Relaxed surfaces of BaS2 (C2/c)

Miller indices refer to the conventional cell with roughly a = 9.2 Å, b = 4.7 Å, c = 9.0 Å, beta = 118.3°. A slab's termination, or an adsorbate's site, needn't be the most stable one. Unless it was free, the lattice is the bulk crystal's, which may come from another functional.

A (10-1) slab (8 Ba and 16 S atoms), relaxed in r2SCAN:
24
Lattice="4.7822 0 0 0 9.4526 0 0 0 29.3987" pbc="T T F"
S 4.043 3.799 7.863
S 3.13 8.525 7.863
Ba 0.702 1.078 8.797
Ba 1.689 5.805 8.797
S 3.135 3.127 9.652
S 4.038 7.854 9.652
S 1.68 1.322 11.852
S 0.711 6.048 11.852
Ba 4.101 3.336 12.723
Ba 3.072 8.063 12.723
S 0.697 0.62 13.587
S 1.694 5.346 13.587
S 3.088 3.545 15.812
S 4.085 8.271 15.812
Ba 1.71 0.829 16.675
Ba 0.681 5.555 16.675
S 4.072 2.843 17.547
S 3.102 7.569 17.547
S 0.744 1.038 19.747
S 1.647 5.764 19.747
Ba 3.093 3.087 20.601
Ba 4.08 7.813 20.601
S 1.652 0.366 21.536
S 0.739 5.092 21.536

A (111) slab (10 Ba and 20 S atoms), relaxed in r2SCAN:
30
Lattice="5.2556 0 0 -1.6571 10.1209 0 0 0 30.3855" pbc="T T F"
S 2.027 0.577 7.812
S 2.831 4.991 8.348
Ba -0.953 7.803 8.321
S 0.75 5.16 8.653
Ba 4.575 2.289 8.823
S 1.565 9.465 9.053
S 3.45 8.175 11.307
Ba 2.071 5.231 11.445
S 0.671 2.294 11.689
S 3.844 2.544 11.914
Ba 0.779 9.755 12.206
S -0.6 6.843 12.418
S 1.283 5.554 14.622
Ba -0.107 2.646 14.818
S 2.089 9.832 15.076
S 0.003 10.067 15.31
Ba 3.857 7.132 15.568
S 2.467 4.225 15.763
S 4.349 2.935 17.968
Ba 2.97 0.023 18.179
S -0.094 7.234 18.472
S 3.079 7.484 18.696
Ba 1.679 4.548 18.941
S 0.3 1.604 19.078
S 2.185 0.313 21.332
Ba -0.825 7.49 21.562
S 3 4.619 21.733
S 0.919 4.788 22.038
Ba 4.703 1.975 22.064
S 1.723 9.201 22.574
